Relaxed structures from a DFT study of Co at the coincidence interface of Cu(111) with Ta-terminated WC-type TaN(0001)

They can include metastable forms and reference structures, such as a clean host or a free molecule. Learned potentials proposed many of the starting structures, and made any amorphous part.

A periodic cell (CoCu83N27Ta36, net moment 1.5 μB), relaxed in r2SCAN with the first 30 atoms held:
147
Lattice="7.5849 4.3791 0 -7.5849 4.3791 0 0 0 25.7241" pbc="T T T"
N 2.486 1.462 21.23
N -0.05 2.927 21.23
N 5.007 2.927 21.23
N -2.579 4.377 21.23
N 2.478 4.377 21.23
N 7.535 4.377 21.23
N -0.042 5.841 21.23
N 5.015 5.841 21.23
N 2.478 7.306 21.23
Ta -0.865 1.463 22.699
Ta -3.431 2.9 22.699
Ta 1.626 2.899 22.699
Ta -5.96 4.403 22.699
Ta -0.904 4.404 22.699
Ta 4.153 4.404 22.699
Ta -3.393 5.842 22.699
Ta 1.664 5.842 22.699
Ta -0.902 7.279 22.699
Cu -1.906 1.466 25.014
Cu 0.795 1.462 24.975
Cu -5.442 3.501 25.014
Cu -0.385 3.5 25.014
Cu 4.672 3.501 25.014
Cu -2.908 3.8 25.014
Cu 2.149 3.8 25.014
Cu -4.434 5.844 25.014
Cu -1.733 5.841 24.975
Cu 0.622 5.845 25.014
Cu 3.324 5.841 24.975
Cu -0.38 8.179 25.014
Cu -0.48 0.779 1.367
Cu -4.218 2.925 1.367
Cu -1.73 2.93 1.361
Cu 0.838 2.925 1.368
Cu 3.327 2.931 1.361
Cu -5.547 5.089 1.369
Cu -0.49 5.089 1.369
Cu 4.566 5.089 1.369
Cu -3.008 5.158 1.367
Cu 2.048 5.158 1.367
Cu -1.69 7.303 1.367
Cu 0.799 7.31 1.361
Cu -2.988 2.201 3.435
Cu -0.46 2.215 3.434
Cu 2.069 2.201 3.434
Cu -6.793 4.397 3.435
Cu -4.255 4.399 3.43
Cu -1.735 4.396 3.434
Cu 0.801 4.399 3.431
Cu 3.32 4.396 3.435
Cu 5.857 4.398 3.429
Cu -2.988 6.594 3.434
Cu -0.458 6.58 3.434
Cu 2.069 6.594 3.433
Cu -1.722 1.486 5.497
Cu 0.805 1.488 5.5
Cu -5.518 3.679 5.496
Cu -2.989 3.674 5.498
Cu -0.46 3.678 5.5
Cu 2.067 3.674 5.5
Cu 4.595 3.679 5.497
Cu -4.249 5.867 5.498
Cu -1.722 5.864 5.496
Cu 0.809 5.866 5.501
Cu 3.332 5.864 5.499
Cu -0.461 8.053 5.498
Cu -0.451 0.757 7.56
Cu -4.257 2.954 7.559
Cu -1.72 2.954 7.566
Cu 0.802 2.957 7.568
Cu 3.336 2.957 7.569
Cu -2.981 5.137 7.559
Cu -0.449 5.149 7.566
Cu 2.077 5.134 7.571
Cu 4.603 5.148 7.566
Cu -5.507 5.151 7.561
Cu -1.729 7.333 7.557
Cu 0.808 7.335 7.567
Cu -0.465 2.194 9.624
Cu -3.01 2.261 9.623
Cu 2.052 2.268 9.631
Cu -6.733 4.429 9.632
Cu -4.242 4.42 9.627
Cu -1.682 4.425 9.626
Cu 5.874 4.424 9.626
Cu -2.995 6.572 9.622
Cu -0.482 6.647 9.623
Cu 2.061 6.573 9.624
Cu 0.819 4.418 9.654
Cu 3.371 4.417 9.654
Cu -1.881 1.515 11.69
Cu 0.825 1.519 11.742
Cu -5.404 3.551 11.692
Cu -0.356 3.557 11.692
Cu 4.714 3.557 11.684
Cu -2.897 3.841 11.715
Cu -4.405 5.892 11.692
Cu -1.714 5.882 11.741
Cu 0.645 5.902 11.687
Cu 3.347 5.883 11.746
Cu -0.359 8.234 11.723
Co 2.163 3.86 11.815
Ta -0.868 1.45 14.014
Ta -3.43 2.901 14.019
Ta 1.627 2.901 14.017
Ta -5.965 4.394 14.014
Ta -0.904 4.4 14.011
Ta 4.147 4.396 14.009
Ta -3.394 5.836 14.011
Ta 1.663 5.827 14.007
Ta -0.902 7.28 14.02
N 2.487 1.456 15.486
N -0.055 2.924 15.486
N 5.005 2.924 15.484
N -2.579 4.375 15.482
N 2.477 4.373 15.483
N 7.533 4.373 15.485
N -0.042 5.838 15.484
N 5.012 5.837 15.483
N 2.477 7.301 15.482
Ta -0.892 1.459 16.908
Ta -3.419 2.919 16.909
Ta 1.637 2.918 16.91
Ta -5.947 4.378 16.908
Ta -0.891 4.378 16.908
Ta 4.166 4.378 16.908
Ta -3.42 5.838 16.908
Ta 1.637 5.838 16.908
Ta -0.891 7.298 16.91
N 2.481 1.46 18.357
N -0.049 2.92 18.357
N 5.008 2.92 18.357
N -2.577 4.379 18.357
N 2.48 4.379 18.357
N 7.537 4.379 18.357
N -0.047 5.839 18.357
N 5.009 5.839 18.357
N 2.48 7.299 18.357
Ta -0.891 1.461 19.805
Ta -3.418 2.921 19.805
Ta 1.638 2.921 19.805
Ta -5.947 4.38 19.805
Ta -0.89 4.38 19.805
Ta 4.166 4.38 19.805
Ta -3.419 5.84 19.805
Ta 1.637 5.84 19.805
Ta -0.89 7.3 19.805

A periodic cell (CoCu83N27Ta36, net moment 1.9 μB), relaxed in r2SCAN with the first 30 atoms held:
147
Lattice="7.5849 4.3791 0 -7.5849 4.3791 0 0 0 25.7241" pbc="T T T"
N 2.486 1.462 21.23
N -0.05 2.927 21.23
N 5.007 2.927 21.23
N -2.579 4.377 21.23
N 2.478 4.377 21.23
N 7.535 4.377 21.23
N -0.042 5.841 21.23
N 5.015 5.841 21.23
N 2.478 7.306 21.23
Ta -0.865 1.463 22.699
Ta -3.431 2.9 22.699
Ta 1.626 2.899 22.699
Ta -5.96 4.403 22.699
Ta -0.904 4.404 22.699
Ta 4.153 4.404 22.699
Ta -3.393 5.842 22.699
Ta 1.664 5.842 22.699
Ta -0.902 7.279 22.699
Cu -1.906 1.466 25.014
Cu 0.795 1.462 24.975
Cu -5.442 3.501 25.014
Cu -0.385 3.5 25.014
Cu 4.672 3.501 25.014
Cu -2.908 3.8 25.014
Cu 2.149 3.8 25.014
Cu -4.434 5.844 25.014
Cu -1.733 5.841 24.975
Cu 0.622 5.845 25.014
Cu 3.324 5.841 24.975
Cu -0.38 8.179 25.014
Cu -0.482 0.77 1.367
Cu -4.22 2.916 1.367
Cu -1.732 2.922 1.361
Cu 0.836 2.916 1.367
Cu 3.325 2.922 1.36
Cu -5.549 5.081 1.368
Cu -3.011 5.149 1.367
Cu -0.492 5.08 1.368
Cu 2.046 5.15 1.367
Cu 4.564 5.08 1.368
Cu -1.692 7.295 1.367
Cu 0.796 7.302 1.361
Cu -2.991 2.185 3.432
Cu -0.464 2.199 3.433
Cu 2.066 2.185 3.433
Cu -6.797 4.38 3.434
Cu -4.26 4.382 3.429
Cu -1.74 4.38 3.434
Cu 0.796 4.382 3.429
Cu 3.316 4.38 3.433
Cu 5.853 4.382 3.429
Cu -2.992 6.578 3.433
Cu -0.463 6.565 3.433
Cu 2.065 6.579 3.432
Cu -1.726 1.463 5.496
Cu 0.799 1.462 5.497
Cu -2.995 3.649 5.496
Cu 2.06 3.65 5.498
Cu -5.523 3.655 5.497
Cu -0.466 3.654 5.497
Cu 4.589 3.654 5.495
Cu -4.255 5.842 5.497
Cu -1.729 5.841 5.497
Cu 0.802 5.843 5.495
Cu 3.327 5.841 5.496
Cu -0.467 8.03 5.498
Cu -0.459 0.726 7.563
Cu -4.264 2.923 7.56
Cu -1.727 2.923 7.565
Cu 0.792 2.922 7.563
Cu 3.327 2.923 7.565
Cu -5.516 5.119 7.562
Cu -2.989 5.105 7.56
Cu -0.458 5.119 7.559
Cu 2.068 5.105 7.56
Cu 4.598 5.119 7.559
Cu -1.736 7.303 7.56
Cu 0.8 7.304 7.565
Cu -3.016 2.224 9.624
Cu -0.473 2.152 9.635
Cu 2.033 2.221 9.634
Cu -6.744 4.395 9.634
Cu -4.255 4.381 9.631
Cu -1.688 4.388 9.623
Cu 0.802 4.382 9.63
Cu 3.369 4.388 9.624
Cu 5.857 4.382 9.631
Cu -3.007 6.535 9.624
Cu 2.05 6.535 9.625
Cu -0.488 6.603 9.624
Cu -1.897 1.46 11.695
Cu -5.431 3.506 11.697
Cu -0.375 3.509 11.698
Cu 4.685 3.506 11.701
Cu -2.906 3.801 11.701
Cu 2.151 3.799 11.697
Cu -4.423 5.837 11.695
Cu -1.728 5.842 11.738
Cu 0.629 5.836 11.698
Cu 3.329 5.842 11.743
Cu -0.379 8.176 11.697
Co 0.801 1.462 11.83
Ta -0.862 1.459 14.014
Ta -3.433 2.898 14.016
Ta 1.621 2.899 14.014
Ta -5.959 4.407 14.014
Ta -0.905 4.405 14.014
Ta 4.152 4.405 14.017
Ta -3.391 5.841 14.013
Ta 1.666 5.841 14.016
Ta -0.904 7.277 14.013
N 2.486 1.463 15.484
N -0.051 2.927 15.484
N 5.007 2.926 15.483
N -2.578 4.378 15.483
N 2.479 4.379 15.485
N 7.535 4.377 15.484
N -0.044 5.841 15.483
N 5.012 5.841 15.485
N 2.479 7.304 15.485
Ta -0.891 1.462 16.909
Ta -3.418 2.922 16.909
Ta 1.638 2.923 16.909
Ta -5.946 4.38 16.909
Ta -0.89 4.381 16.909
Ta 4.167 4.381 16.909
Ta -3.419 5.841 16.909
Ta 1.637 5.841 16.909
Ta -0.89 7.301 16.909
N 2.481 1.462 18.357
N -0.048 2.922 18.357
N 5.009 2.922 18.357
N -2.576 4.381 18.357
N 2.48 4.381 18.357
N 7.537 4.381 18.357
N -0.047 5.841 18.357
N 5.009 5.841 18.357
N 2.481 7.301 18.357
Ta -0.891 1.462 19.805
Ta -3.418 2.922 19.805
Ta 1.638 2.922 19.805
Ta -5.946 4.381 19.805
Ta -0.89 4.381 19.805
Ta 4.167 4.381 19.805
Ta -3.419 5.841 19.805
Ta 1.638 5.841 19.805
Ta -0.89 7.301 19.805

A periodic cell (CoCu83N27Ta36, net moment 1.7 μB), relaxed in r2SCAN with the first 30 atoms held:
147
Lattice="7.5849 4.3791 0 -7.5849 4.3791 0 0 0 25.7241" pbc="T T T"
N 2.486 1.462 21.23
N -0.05 2.927 21.23
N 5.007 2.927 21.23
N -2.579 4.377 21.23
N 2.478 4.377 21.23
N 7.535 4.377 21.23
N -0.042 5.841 21.23
N 5.015 5.841 21.23
N 2.478 7.306 21.23
Ta -0.865 1.463 22.699
Ta -3.431 2.9 22.699
Ta 1.626 2.899 22.699
Ta -5.96 4.403 22.699
Ta -0.904 4.404 22.699
Ta 4.153 4.404 22.699
Ta -3.393 5.842 22.699
Ta 1.664 5.842 22.699
Ta -0.902 7.279 22.699
Cu -1.906 1.466 25.014
Cu 0.795 1.462 24.975
Cu -5.442 3.501 25.014
Cu -0.385 3.5 25.014
Cu 4.672 3.501 25.014
Cu -2.908 3.8 25.014
Cu 2.149 3.8 25.014
Cu -4.434 5.844 25.014
Cu -1.733 5.841 24.975
Cu 0.622 5.845 25.014
Cu 3.324 5.841 24.975
Cu -0.38 8.179 25.014
Cu -0.482 0.771 1.367
Cu -4.221 2.916 1.366
Cu -1.732 2.923 1.36
Cu 0.836 2.917 1.366
Cu 3.325 2.922 1.36
Cu -5.55 5.081 1.368
Cu -3.01 5.15 1.367
Cu -0.493 5.081 1.367
Cu 4.564 5.081 1.367
Cu 2.046 5.15 1.366
Cu -1.692 7.296 1.367
Cu 0.797 7.302 1.36
Cu -2.992 2.186 3.432
Cu -0.465 2.201 3.431
Cu 2.064 2.187 3.432
Cu -6.798 4.382 3.433
Cu -4.261 4.383 3.427
Cu -1.74 4.381 3.433
Cu 0.796 4.383 3.428
Cu 3.316 4.38 3.432
Cu 5.853 4.383 3.429
Cu -2.992 6.579 3.431
Cu -0.463 6.566 3.431
Cu 2.064 6.579 3.432
Cu -1.728 1.465 5.495
Cu 0.798 1.464 5.494
Cu -5.524 3.655 5.494
Cu -2.996 3.651 5.494
Cu -0.467 3.656 5.496
Cu 2.061 3.652 5.497
Cu 4.589 3.655 5.496
Cu -4.256 5.844 5.492
Cu -1.729 5.843 5.494
Cu 0.801 5.844 5.496
Cu 3.327 5.841 5.495
Cu -0.467 8.03 5.496
Cu -0.463 0.73 7.557
Cu -4.264 2.924 7.557
Cu -1.73 2.927 7.564
Cu 0.792 2.925 7.561
Cu 3.326 2.923 7.565
Cu -5.517 5.121 7.556
Cu -2.989 5.109 7.556
Cu -0.459 5.121 7.56
Cu 2.067 5.107 7.561
Cu 4.597 5.118 7.557
Cu -1.734 7.305 7.558
Cu 0.802 7.304 7.565
Cu -3.018 2.222 9.621
Cu -0.48 2.159 9.626
Cu 2.038 2.225 9.628
Cu -6.749 4.391 9.621
Co -4.257 4.384 9.629
Cu -1.691 4.391 9.628
Cu 0.8 4.384 9.634
Cu 3.366 4.389 9.626
Cu 5.856 4.384 9.629
Cu -3.005 6.539 9.622
Cu 2.05 6.537 9.628
Cu -0.489 6.604 9.626
Cu -1.9 1.46 11.698
Cu 0.801 1.46 11.74
Cu -5.432 3.508 11.703
Cu -0.369 3.502 11.705
Cu 4.682 3.508 11.7
Cu -2.906 3.803 11.703
Cu 2.15 3.811 11.706
Cu -4.429 5.842 11.701
Cu -1.735 5.845 11.74
Cu 0.621 5.838 11.704
Cu 3.33 5.849 11.74
Cu -0.38 8.182 11.7
Ta -0.864 1.462 14.014
Ta -3.432 2.899 14.016
Ta 1.625 2.899 14.017
Ta -5.96 4.404 14.016
Ta -0.904 4.404 14.017
Ta 4.152 4.403 14.014
Ta -3.392 5.84 14.016
Ta 1.665 5.841 14.016
Ta -0.902 7.278 14.014
N 2.486 1.462 15.485
N -0.051 2.927 15.485
N 5.006 2.926 15.484
N -2.579 4.376 15.486
N 2.478 4.377 15.485
N 7.535 4.377 15.484
N -0.042 5.841 15.485
N 5.014 5.841 15.484
N 2.478 7.306 15.485
Ta -0.891 1.462 16.909
Ta -3.418 2.922 16.91
Ta 1.638 2.922 16.91
Ta -5.947 4.381 16.91
Ta -0.89 4.381 16.91
Ta 4.167 4.381 16.909
Ta -3.419 5.841 16.91
Ta 1.638 5.841 16.91
Ta -0.89 7.301 16.909
N 2.481 1.462 18.358
N -0.048 2.922 18.357
N 5.009 2.922 18.357
N -2.576 4.381 18.358
N 2.481 4.381 18.357
N 7.537 4.381 18.357
N -0.047 5.841 18.358
N 5.01 5.841 18.357
N 2.481 7.301 18.358
Ta -0.891 1.462 19.805
Ta -3.418 2.922 19.805
Ta 1.638 2.922 19.805
Ta -5.946 4.381 19.805
Ta -0.89 4.381 19.805
Ta 4.167 4.381 19.805
Ta -3.419 5.841 19.805
Ta 1.638 5.841 19.805
Ta -0.89 7.301 19.805

A periodic cell (CoCu83N27Ta36, net moment 1.9 μB), relaxed in r2SCAN with the first 30 atoms held:
147
Lattice="7.5849 4.3791 0 -7.5849 4.3791 0 0 0 25.7241" pbc="T T T"
N 2.486 1.462 21.23
N -0.05 2.927 21.23
N 5.007 2.927 21.23
N -2.579 4.377 21.23
N 2.478 4.377 21.23
N 7.535 4.377 21.23
N -0.042 5.841 21.23
N 5.015 5.841 21.23
N 2.478 7.306 21.23
Ta -0.865 1.463 22.699
Ta -3.431 2.9 22.699
Ta 1.626 2.899 22.699
Ta -5.96 4.403 22.699
Ta -0.904 4.404 22.699
Ta 4.153 4.404 22.699
Ta -3.393 5.842 22.699
Ta 1.664 5.842 22.699
Ta -0.902 7.279 22.699
Cu -1.906 1.466 25.014
Cu 0.795 1.462 24.975
Cu -5.442 3.501 25.014
Cu -0.385 3.5 25.014
Cu 4.672 3.501 25.014
Cu -2.908 3.8 25.014
Cu 2.149 3.8 25.014
Cu -4.434 5.844 25.014
Cu -1.733 5.841 24.975
Cu 0.622 5.845 25.014
Cu 3.324 5.841 24.975
Cu -0.38 8.179 25.014
Cu -0.483 0.767 1.366
Cu -4.221 2.912 1.366
Cu -1.733 2.918 1.36
Cu 0.836 2.912 1.366
Cu 3.324 2.918 1.359
Cu -5.55 5.076 1.367
Cu -3.012 5.146 1.366
Cu -0.493 5.076 1.366
Cu 2.045 5.145 1.366
Cu 4.563 5.076 1.366
Cu -1.693 7.291 1.366
Cu 0.796 7.297 1.359
Cu -2.993 2.178 3.431
Cu -0.465 2.192 3.431
Cu 2.064 2.178 3.43
Cu -6.798 4.372 3.432
Cu -4.261 4.374 3.428
Cu -1.742 4.373 3.431
Cu 0.795 4.375 3.427
Cu 3.316 4.373 3.432
Cu 5.852 4.375 3.426
Cu -2.993 6.571 3.431
Cu -0.464 6.557 3.432
Cu 2.063 6.571 3.43
Cu -1.728 1.453 5.493
Cu 0.797 1.451 5.492
Cu -5.525 3.642 5.494
Cu -2.997 3.639 5.496
Cu -0.469 3.645 5.493
Cu 2.059 3.64 5.493
Cu 4.589 3.645 5.493
Cu -4.256 5.831 5.493
Cu -1.732 5.831 5.495
Cu 0.801 5.831 5.493
Cu 3.326 5.831 5.495
Cu -0.469 8.019 5.495
Cu -0.462 0.714 7.56
Cu -4.267 2.908 7.559
Cu -1.731 2.91 7.561
Cu 0.79 2.91 7.555
Cu 3.328 2.911 7.558
Cu -5.519 5.103 7.555
Cu -2.993 5.092 7.56
Cu -0.463 5.106 7.555
Cu 2.066 5.09 7.56
Cu 4.598 5.107 7.556
Cu -1.736 7.29 7.558
Cu 0.798 7.285 7.56
Cu -0.482 2.138 9.626
Cu -3.019 2.205 9.625
Co 2.047 2.2 9.622
Cu -6.749 4.368 9.619
Cu -4.258 4.363 9.632
Cu -1.69 4.371 9.623
Cu 0.795 4.362 9.627
Cu 3.368 4.372 9.621
Cu 5.853 4.364 9.632
Cu -3.006 6.517 9.625
Cu 2.047 6.516 9.625
Cu -0.492 6.583 9.623
Cu -1.908 1.432 11.703
Cu 0.795 1.445 11.738
Cu -5.437 3.488 11.703
Cu -0.378 3.486 11.707
Cu 4.672 3.482 11.705
Cu -2.903 3.779 11.697
Cu 2.146 3.778 11.69
Cu -4.436 5.806 11.712
Cu -1.731 5.825 11.742
Cu 0.624 5.814 11.7
Cu 3.321 5.824 11.743
Cu -0.379 8.16 11.696
Ta -0.864 1.464 14.018
Ta -3.432 2.902 14.016
Ta 1.624 2.902 14.012
Ta -5.957 4.407 14.016
Ta -0.903 4.406 14.017
Ta 4.155 4.406 14.017
Ta -3.391 5.843 14.021
Ta 1.664 5.843 14.015
Ta -0.904 7.281 14.015
N 2.487 1.464 15.485
N -0.05 2.929 15.484
N 5.007 2.929 15.486
N -2.578 4.378 15.487
N 2.478 4.379 15.484
N 7.535 4.379 15.485
N -0.042 5.843 15.485
N 5.014 5.843 15.486
N 2.478 7.308 15.485
Ta -0.89 1.463 16.91
Ta -3.418 2.923 16.91
Ta 1.639 2.923 16.909
Ta -5.946 4.382 16.91
Ta -0.89 4.382 16.91
Ta 4.167 4.382 16.91
Ta -3.419 5.843 16.911
Ta 1.638 5.843 16.909
Ta -0.89 7.303 16.91
N 2.481 1.463 18.358
N -0.047 2.923 18.357
N 5.009 2.923 18.358
N -2.576 4.382 18.358
N 2.481 4.382 18.357
N 7.537 4.382 18.358
N -0.047 5.842 18.358
N 5.01 5.842 18.358
N 2.481 7.302 18.358
Ta -0.89 1.462 19.805
Ta -3.418 2.922 19.805
Ta 1.638 2.923 19.805
Ta -5.946 4.381 19.805
Ta -0.89 4.381 19.805
Ta 4.167 4.381 19.805
Ta -3.419 5.842 19.806
Ta 1.638 5.841 19.805
Ta -0.89 7.302 19.805

A periodic cell (CoCu84N27Ta36, net moment 1.5 μB), relaxed in r2SCAN with the first 30 atoms held:
148
Lattice="7.5849 4.3791 0 -7.5849 4.3791 0 0 0 25.7241" pbc="T T T"
N 2.486 1.462 21.23
N -0.05 2.927 21.23
N 5.007 2.927 21.23
N -2.579 4.377 21.23
N 2.478 4.377 21.23
N 7.535 4.377 21.23
N -0.042 5.841 21.23
N 5.015 5.841 21.23
N 2.478 7.306 21.23
Ta -0.865 1.463 22.699
Ta -3.431 2.9 22.699
Ta 1.626 2.899 22.699
Ta -5.96 4.403 22.699
Ta -0.904 4.404 22.699
Ta 4.153 4.404 22.699
Ta -3.393 5.842 22.699
Ta 1.664 5.842 22.699
Ta -0.902 7.279 22.699
Cu -1.906 1.466 25.014
Cu 0.795 1.462 24.975
Cu -5.442 3.501 25.014
Cu -0.385 3.5 25.014
Cu 4.672 3.501 25.014
Cu -2.908 3.8 25.014
Cu 2.149 3.8 25.014
Cu -4.434 5.844 25.014
Cu -1.733 5.841 24.975
Cu 0.622 5.845 25.014
Cu 3.324 5.841 24.975
Cu -0.38 8.179 25.014
Cu -1.724 2.921 1.344
Cu 0.804 7.3 1.346
Cu -0.477 0.769 1.355
Cu -4.212 2.916 1.352
Cu 0.846 2.912 1.355
Cu 3.332 2.92 1.351
Cu -5.543 5.077 1.355
Cu -3.003 5.15 1.355
Cu -0.484 5.076 1.354
Cu 2.054 5.149 1.354
Cu 4.569 5.077 1.355
Cu -1.684 7.293 1.353
Cu -2.977 2.184 3.402
Cu -0.451 2.193 3.407
Cu 2.081 2.179 3.415
Cu -6.785 4.377 3.407
Cu -4.244 4.383 3.405
Cu -1.722 4.376 3.405
Cu 0.815 4.374 3.404
Cu 3.328 4.375 3.414
Cu 5.861 4.377 3.405
Cu -2.978 6.576 3.414
Cu -0.448 6.559 3.402
Cu 2.079 6.578 3.404
Cu 0.823 5.833 5.448
Cu -1.718 1.458 5.457
Cu 0.817 1.454 5.461
Cu -0.44 3.64 5.459
Cu 2.083 3.637 5.477
Cu 4.6 3.649 5.476
Cu -5.499 3.656 5.453
Cu -2.967 3.654 5.455
Cu -4.23 5.843 5.476
Cu -1.704 5.834 5.455
Cu 3.347 5.841 5.452
Cu -0.454 8.025 5.45
Cu -0.456 0.734 7.495
Cu -4.21 2.932 7.492
Cu -1.698 2.916 7.518
Cu 0.831 2.899 7.54
Cu -5.492 5.128 7.518
Cu -2.952 5.109 7.526
Cu -0.432 5.085 7.495
Cu 2.107 5.1 7.499
Cu 4.609 5.112 7.527
Cu -1.718 7.287 7.503
Cu 0.827 7.3 7.474
Cu 3.348 2.913 7.581
Cu 5.894 4.333 9.539
Cu -6.785 4.4 9.491
Cu -4.257 4.398 9.54
Cu 0.872 4.391 9.531
Cu -0.434 6.524 9.483
Cu 2.137 6.587 9.479
Cu -2.934 2.197 9.602
Cu -0.455 2.199 9.602
Cu -1.695 4.344 9.605
Cu 3.426 4.395 9.631
Cu -2.973 6.503 9.627
Cu 2.056 2.231 9.727
Cu -5.645 3.767 11.523
Cu 1.029 5.907 11.501
Cu -0.451 7.808 11.53
Cu 0.272 1.223 11.712
Cu -1.218 5.478 11.71
Cu 3.429 6.392 11.708
Cu -1.714 2.899 11.76
Cu 0.476 3.567 11.773
Cu -3.354 4.499 11.78
Cu 5.35 5.043 11.781
Cu 4.748 2.791 11.906
Cu 2.734 4.146 11.893
Co 2.542 1.717 12.075
Ta -0.894 1.467 14.032
Ta -3.416 2.921 14.027
Ta -5.952 4.407 13.994
Ta -0.903 4.38 14.035
Ta 1.649 5.834 13.993
Ta -0.908 7.29 14.005
Ta 1.63 2.928 14.057
Ta 4.165 4.376 14.054
Ta -3.423 5.843 14.062
N 2.477 1.462 15.502
N -0.059 2.923 15.507
N 5.008 2.925 15.507
N -2.579 4.377 15.506
N 2.477 4.385 15.502
N 7.533 4.382 15.484
N -0.051 5.841 15.482
N 5.008 5.844 15.498
N 2.478 7.303 15.48
Ta -0.893 1.461 16.919
Ta -3.423 2.922 16.917
Ta 1.634 2.923 16.928
Ta -5.951 4.379 16.911
Ta -0.892 4.382 16.919
Ta 4.164 4.383 16.925
Ta -3.42 5.841 16.929
Ta 1.635 5.845 16.908
Ta -0.89 7.302 16.912
N 2.478 1.46 18.366
N -0.051 2.922 18.367
N 5.01 2.923 18.367
N -2.577 4.38 18.367
N 2.478 4.384 18.365
N 7.536 4.38 18.361
N -0.048 5.843 18.362
N 5.008 5.843 18.366
N 2.477 7.301 18.36
Ta -0.891 1.462 19.809
Ta -3.419 2.922 19.809
Ta 1.637 2.922 19.811
Ta -5.948 4.381 19.807
Ta -0.891 4.381 19.809
Ta 4.166 4.381 19.811
Ta -3.42 5.841 19.811
Ta 1.637 5.842 19.807
Ta -0.89 7.301 19.808

A periodic cell (CoCu84N27Ta36, net moment 1.6 μB), relaxed in r2SCAN with the first 30 atoms held:
148
Lattice="7.5849 4.3791 0 -7.5849 4.3791 0 0 0 25.7241" pbc="T T T"
N 2.486 1.462 21.23
N -0.05 2.927 21.23
N 5.007 2.927 21.23
N -2.579 4.377 21.23
N 2.478 4.377 21.23
N 7.535 4.377 21.23
N -0.042 5.841 21.23
N 5.015 5.841 21.23
N 2.478 7.306 21.23
Ta -0.865 1.463 22.699
Ta -3.431 2.9 22.699
Ta 1.626 2.899 22.699
Ta -5.96 4.403 22.699
Ta -0.904 4.404 22.699
Ta 4.153 4.404 22.699
Ta -3.393 5.842 22.699
Ta 1.664 5.842 22.699
Ta -0.902 7.279 22.699
Cu -1.906 1.466 25.014
Cu 0.795 1.462 24.975
Cu -5.442 3.501 25.014
Cu -0.385 3.5 25.014
Cu 4.672 3.501 25.014
Cu -2.908 3.8 25.014
Cu 2.149 3.8 25.014
Cu -4.434 5.844 25.014
Cu -1.733 5.841 24.975
Cu 0.622 5.845 25.014
Cu 3.324 5.841 24.975
Cu -0.38 8.179 25.014
Cu -1.73 2.932 1.347
Cu 3.326 2.932 1.345
Cu 0.797 7.311 1.35
Cu -0.481 0.782 1.353
Cu -4.218 2.926 1.354
Cu 0.839 2.928 1.353
Cu -5.55 5.089 1.358
Cu -0.493 5.089 1.355
Cu 4.566 5.089 1.356
Cu -3.012 5.16 1.353
Cu 2.048 5.162 1.355
Cu -1.689 7.304 1.355
Cu -2.988 2.203 3.405
Cu -0.459 2.219 3.405
Cu 2.068 2.207 3.406
Cu -6.796 4.398 3.415
Cu -4.262 4.4 3.406
Cu -1.74 4.399 3.405
Cu 0.8 4.405 3.403
Cu 3.323 4.398 3.406
Cu 5.859 4.397 3.404
Cu -2.992 6.596 3.406
Cu -0.459 6.581 3.413
Cu 2.067 6.599 3.414
Cu -0.46 3.685 5.45
Cu -1.721 1.485 5.451
Cu 0.803 1.492 5.457
Cu -5.527 3.684 5.478
Cu -2.998 3.679 5.455
Cu 2.071 3.688 5.456
Cu 4.599 3.675 5.46
Cu -4.262 5.871 5.46
Cu -1.73 5.866 5.457
Cu 0.81 5.874 5.474
Cu 3.334 5.869 5.457
Cu -0.462 8.048 5.474
Cu -0.442 0.758 7.502
Cu -4.266 2.953 7.512
Cu -1.723 2.958 7.477
Cu 0.824 2.973 7.492
Cu 3.334 2.961 7.52
Cu 4.6 5.131 7.5
Cu -5.521 5.156 7.537
Cu -3.008 5.155 7.5
Cu -0.46 5.165 7.505
Cu 2.084 5.155 7.53
Cu -1.725 7.324 7.531
Cu 0.804 7.338 7.572
Cu -2.99 2.196 9.497
Cu -0.414 2.253 9.478
Cu -1.756 4.445 9.49
Cu 5.898 4.444 9.536
Cu 0.774 4.454 9.537
Cu 2.099 2.251 9.608
Cu -6.71 4.45 9.642
Cu -4.245 4.387 9.569
Cu 3.337 4.394 9.61
Cu -3.009 6.627 9.603
Cu 2.058 6.557 9.638
Cu -0.504 6.662 9.644
Cu -1.52 1.584 11.509
Cu -2.996 3.492 11.541
Cu -0.605 3.807 11.511
Cu 0.882 2.057 11.706
Cu 3.82 5.513 11.729
Cu -2.243 5.664 11.71
Cu 3.35 2.932 11.757
Cu 5.532 3.624 11.786
Cu 1.692 4.503 11.784
Co -4.783 5.09 11.872
Cu 0.044 6.152 11.912
Cu 2.219 7.21 11.924
Cu 0.198 8.571 11.91
Ta -0.877 1.445 13.995
Ta -3.436 2.899 14.003
Ta 1.644 2.914 14.032
Ta -0.887 4.397 13.993
Ta 4.156 4.371 14.04
Ta -3.426 5.84 14.019
Ta -5.943 4.376 14.056
Ta 1.637 5.83 14.066
Ta -0.891 7.297 14.06
N 2.483 1.459 15.499
N -0.048 2.918 15.479
N 5.005 2.921 15.504
N -2.578 4.377 15.478
N 2.481 4.372 15.507
N 7.531 4.378 15.504
N -0.049 5.835 15.502
N 5.009 5.835 15.482
N 2.483 7.296 15.504
Ta -0.892 1.461 16.909
Ta -3.416 2.918 16.911
Ta 1.636 2.918 16.919
Ta -5.948 4.378 16.926
Ta -0.892 4.375 16.908
Ta 4.167 4.378 16.921
Ta -3.418 5.836 16.917
Ta 1.638 5.837 16.929
Ta -0.892 7.297 16.926
N 2.481 1.46 18.365
N -0.05 2.92 18.36
N 5.008 2.919 18.367
N -2.575 4.378 18.36
N 2.481 4.378 18.367
N 7.535 4.381 18.365
N -0.049 5.836 18.366
N 5.011 5.84 18.361
N 2.483 7.299 18.366
Ta -0.891 1.461 19.808
Ta -3.418 2.921 19.807
Ta 1.638 2.921 19.809
Ta -5.947 4.38 19.811
Ta -0.89 4.379 19.807
Ta 4.167 4.38 19.81
Ta -3.419 5.839 19.809
Ta 1.638 5.84 19.811
Ta -0.89 7.3 19.811
